Relaxed surfaces of Mn4Fe3Se8 (P-3m1)

Miller indices refer to the conventional cell with roughly a = 7.4 Å, c = 6.1 Å. A slab's termination, or an adsorbate's site, needn't be the most stable one. Unless it was free, the lattice is the bulk crystal's, which may come from another functional.

A (02-21) slab (12 Fe, 16 Mn and 32 Se atoms, net moment 24 μB), relaxed in r2SCAN with the first 27 atoms held:
60
Lattice="7.4226 0 0 3.7113 13.7857 0 0 0 25.6531" pbc="T T F"
Se 1.868 1.857 11.164
Se 5.555 1.857 11.164
Se 3.711 8.739 11.183
Se 7.423 8.817 11.208
Mn 0 0 11.405
Mn 3.711 0 11.405
Mn 1.856 6.893 11.405
Mn 5.567 6.893 11.405
Se 3.711 4.969 11.602
Se 7.423 5.046 11.626
Se 5.579 11.929 11.645
Se 9.266 11.929 11.645
Fe 3.711 2.697 12.827
Fe 5.567 9.59 12.827
Fe 9.278 9.59 12.827
Se 7.423 0.348 14.027
Se 5.555 7.251 14.008
Se 9.291 7.251 14.008
Se 3.711 0.425 14.051
Mn 3.711 5.394 14.248
Mn 7.423 5.394 14.248
Mn 5.567 12.287 14.248
Mn 9.278 12.287 14.248
Se 3.711 10.363 14.445
Se 1.868 3.538 14.489
Se 5.555 3.538 14.489
Se 7.423 10.44 14.47
Se 5.602 10.023 8.073
Se 9.243 10.023 8.073
Se 3.711 3.389 8.21
Se 7.423 3.418 8.24
Se 3.711 13.635 8.259
Se 7.423 13.373 8.582
Mn 1.898 1.653 8.677
Mn 5.525 1.653 8.677
Mn 7.423 8.267 8.672
Mn 3.711 8.396 8.724
Se 1.875 6.577 8.759
Se 5.548 6.577 8.759
Fe 5.384 12.094 9.145
Fe 9.461 12.094 9.145
Fe 1.774 4.337 9.796
Fe 5.649 4.337 9.796
Fe 7.423 10.897 9.828
Fe 2.057 1.418 15.768
Fe 5.366 1.418 15.768
Fe 3.711 8.027 16.003
Fe 7.423 0.039 16.473
Se 7.423 5.657 16.901
Se 3.711 5.78 16.927
Mn 7.423 10.341 16.95
Mn 1.862 4.015 16.979
Mn 5.561 4.015 16.979
Se 5.643 12.536 16.965
Se 9.202 12.536 16.965
Mn 3.711 10.853 17.068
Se 3.711 2.188 17.497
Se 7.423 2.178 17.504
Se 5.371 9.071 17.557
Se 9.474 9.071 17.557

A (02-21) slab (12 Fe, 16 Mn and 32 Se atoms, net moment 24 μB), relaxed in r2SCAN with the first 30 atoms held:
60
Lattice="7.4226 0 0 3.7113 13.7857 0 0 0 24.472" pbc="T T F"
Fe 3.711 2.697 9.983
Fe 5.567 9.59 9.983
Fe 9.278 9.59 9.983
Se 7.423 0.348 11.183
Se 3.711 0.425 11.208
Se 5.555 7.251 11.164
Se 9.291 7.251 11.164
Mn 3.711 5.394 11.405
Mn 7.423 5.394 11.405
Mn 5.567 12.287 11.405
Mn 9.278 12.287 11.405
Se 1.868 3.538 11.645
Se 5.555 3.538 11.645
Se 3.711 10.363 11.602
Se 7.423 10.44 11.626
Fe 1.856 1.198 12.827
Fe 5.567 1.198 12.827
Fe 3.711 8.091 12.827
Se 7.423 5.742 14.027
Se 5.555 12.645 14.008
Se 9.291 12.645 14.008
Se 3.711 5.819 14.051
Mn 1.856 3.895 14.248
Mn 5.567 3.895 14.248
Mn 3.711 10.788 14.248
Mn 7.423 10.788 14.248
Se 7.423 1.972 14.445
Se 3.711 2.049 14.47
Se 5.555 8.932 14.489
Se 9.291 8.932 14.489
Se 1.932 1.832 8.044
Se 5.491 1.832 8.044
Se 7.423 5.332 8.21
Se 7.423 8.804 8.167
Se 3.711 8.853 8.242
Se 3.711 5.073 8.431
Mn 3.711 0.062 8.654
Mn 7.423 0.37 8.723
Mn 1.958 7.055 8.669
Mn 5.464 7.055 8.669
Se 5.448 12.122 8.651
Se 9.397 12.122 8.651
Fe 7.423 10.977 9.135
Fe 1.699 3.865 9.173
Fe 5.723 3.865 9.173
Fe 1.835 6.581 15.866
Fe 5.587 6.581 15.866
Fe 3.711 13.526 16.125
Se 1.872 4.256 16.877
Se 5.551 4.256 16.877
Se 7.423 11.021 16.904
Se 3.711 11.175 16.918
Mn 3.711 2.37 16.952
Mn 7.423 2.584 17.044
Mn 5.574 9.371 16.965
Mn 9.271 9.371 16.965
Se 7.423 7.514 17.392
Se 3.711 7.559 17.402
Se 1.713 0.849 17.523
Se 5.71 0.849 17.523

A (01-12) slab (15 Fe, 20 Mn and 40 Se atoms, net moment 30 μB), relaxed in r2SCAN with the first 30 atoms held:
75
Lattice="7.4226 0 0 0 14.229 0 0 0 28.9829" pbc="T T F"
Se 1.868 1.63 12.192
Se 5.555 1.63 12.192
Fe 1.856 4.211 12.649
Fe 5.567 4.211 12.649
Mn 1.856 11.325 12.649
Mn 5.567 11.325 12.649
Se 1.843 6.791 13.106
Se 5.579 6.791 13.106
Se 0 12.936 13.579
Se 3.711 12.983 13.645
Fe 3.711 1.307 14.027
Mn 0 8.421 14.027
Mn 3.711 8.421 14.027
Se 3.711 3.859 14.409
Se 0 3.906 14.474
Se 1.843 10.051 14.947
Se 5.579 10.051 14.947
Mn 1.856 5.517 15.404
Mn 5.567 5.517 15.404
Fe 1.856 12.632 15.404
Fe 5.567 12.632 15.404
Se 1.868 0.983 15.861
Se 5.555 0.983 15.861
Se 3.711 7.128 16.334
Se 0 7.175 16.399
Mn 0 2.613 16.781
Mn 3.711 2.613 16.781
Fe 0 9.728 16.781
Se 0 12.28 17.163
Se 3.711 12.327 17.229
Se 1.944 5.02 7.366
Se 5.478 5.02 7.366
Se 3.711 10.954 7.966
Se 3.711 1.465 8.214
Mn 0 6.262 8.38
Se 0 1.661 8.654
Mn 3.711 6.245 8.666
Fe 3.711 13.28 8.93
Mn 1.83 3.468 9.292
Mn 5.593 3.468 9.292
Se 1.825 7.738 9.36
Se 5.597 7.738 9.36
Fe 1.99 0.859 9.787
Fe 5.432 0.859 9.787
Fe 2.342 10.068 9.789
Fe 5.081 10.068 9.789
Se 1.766 12.721 10.341
Se 5.656 12.721 10.341
Se 3.711 4.558 10.753
Se 0 4.68 10.786
Fe 0 7.129 11.388
Se 0 9.78 11.445
Mn 3.711 14.146 11.531
Mn 0 0.081 11.565
Se 3.711 9.785 11.801
Se 1.787 4.279 17.677
Se 5.636 4.279 17.677
Fe 1.824 6.79 18.217
Fe 5.598 6.79 18.217
Mn 1.959 14.076 18.261
Mn 5.463 14.076 18.261
Se 1.812 9.469 18.596
Se 5.61 9.469 18.596
Se 0 1.232 18.96
Fe 3.711 4.018 19.076
Se 3.711 1.627 19.227
Mn 0 11.147 19.443
Mn 3.711 10.998 19.634
Se 3.711 6.228 20.085
Se 0 6.614 20.197
Se 1.822 12.583 20.31
Se 5.601 12.583 20.31
Mn 2.006 8.082 20.719
Mn 5.416 8.082 20.719
Se 3.711 9.494 21.818

A (0001) slab (6 Fe, 8 Mn and 16 Se atoms, net moment 12 μB), relaxed in r2SCAN with the first 11 atoms held:
30
Lattice="7.4226 0 0 -3.7113 6.4281 0 0 0 26.3955" pbc="T T F"
Mn 0 0 11.628
Mn 3.711 0 11.628
Mn -1.856 3.214 11.628
Mn 1.856 3.214 11.628
Se 1.868 1.078 13.158
Se 5.555 1.078 13.158
Se 0 4.285 13.238
Se 3.711 4.271 13.158
Fe 3.711 0 14.677
Fe -1.856 3.214 14.677
Fe 1.856 3.214 14.677
Se 0 4.285 6.91
Fe -1.373 3.493 8.73
Fe 1.373 3.493 8.73
Fe 0 5.871 8.73
Se 3.711 2.143 9.246
Se 0 2.084 10.156
Se -1.906 5.386 10.156
Se 1.906 5.386 10.156
Se 3.711 2.143 16.059
Se 0 2.215 16.289
Se -1.793 5.321 16.289
Se 1.793 5.321 16.289
Mn 0 0 17.727
Mn 3.711 0.114 17.755
Mn 1.954 3.157 17.755
Mn 5.469 3.157 17.755
Se 1.849 1.068 19.125
Se 5.573 1.068 19.125
Se 3.711 4.293 19.125

A (01-11) slab (9 Fe, 12 Mn and 24 Se atoms, net moment 18 μB), relaxed in r2SCAN with the first 15 atoms held:
45
Lattice="7.4226 0 0 3.7113 8.8601 0 0 0 26.1383" pbc="T T F"
Se 5.579 7.025 11.564
Se 9.266 7.025 11.564
Mn 0 0 11.932
Mn 3.711 0 11.932
Fe 1.856 4.43 11.932
Fe 5.567 4.43 11.932
Se 1.868 1.836 12.3
Se 5.555 1.836 12.3
Se 3.711 4.643 13.713
Se 7.423 4.708 13.761
Fe 3.711 2.098 14.144
Mn 5.567 6.528 14.144
Mn 9.278 6.528 14.144
Se 3.711 8.348 14.526
Se 7.423 8.413 14.574
Se 1.884 2.708 7.123
Se 5.538 2.708 7.123
Mn 7.423 4.524 7.454
Se 5.641 6.554 7.515
Se 9.204 6.554 7.515
Mn 3.711 4.75 7.656
Fe 1.841 0.201 7.8
Fe 5.582 0.201 7.8
Se 3.711 0.446 9.341
Se 7.423 0.483 9.371
Fe 7.423 6.759 9.505
Mn 1.877 2.411 9.69
Mn 5.545 2.411 9.69
Se 7.423 4.245 10.104
Se 3.711 4.231 10.152
Se 1.85 2.317 15.86
Se 5.572 2.317 15.86
Mn 3.711 4.092 16.375
Mn 7.423 4.08 16.449
Fe 5.566 8.652 16.488
Fe 9.279 8.652 16.488
Se 5.635 6.02 16.661
Se 9.211 6.02 16.661
Fe 3.711 6.297 18.039
Se 3.711 0.162 18.319
Se 3.711 8.737 18.313
Mn 1.973 2.052 18.414
Mn 5.449 2.052 18.414
Se 7.423 3.471 18.938
Se 3.711 3.973 18.97
